Relaxed crystal structures

ScMgMnCo3 (R3m), relaxed in r2SCAN:
{"group": "R3m", "cell": {"a": 4.887, "c": 12.341}, "sites": [["Sc", "3a", 0, 0, 0.378], ["Mg", "3a", 0, 0, 0.6201], ["Mn", "3a", 0, 0, -0.0041], ["Co", "9b", 0.5011, 0.4989, 0.497]]}

ScFeCo4 (F-43m), relaxed in r2SCAN:
{"group": "F-43m", "cell": {"a": 6.719}, "sites": [["Sc", "4a", 0, 0, 0], ["Fe", "4c", 0.25, 0.25, 0.25], ["Co", "16e", 0.6246, 0.6246, 0.6246]]}

ScMn2Co3 (R3m), relaxed in r2SCAN:
{"group": "R3m", "cell": {"a": 4.809, "c": 12.189}, "sites": [["Sc", "3a", 0, 0, 0.378], ["Mn", "3a", 0, 0, 0.6209], ["Mn", "3a", 0, 0, 0.0002], ["Co", "9b", 0.4997, 0.5003, 0.5012]]}

ScMgFe3Co (R3m), relaxed in r2SCAN:
{"group": "R3m", "cell": {"a": 4.953, "c": 12.06}, "sites": [["Sc", "3a", 0, 0, 0.375], ["Mg", "3a", 0, 0, 0.6259], ["Co", "3a", 0, 0, 0.0022], ["Fe", "9b", 0.4996, 0.5004, 0.5004]]}
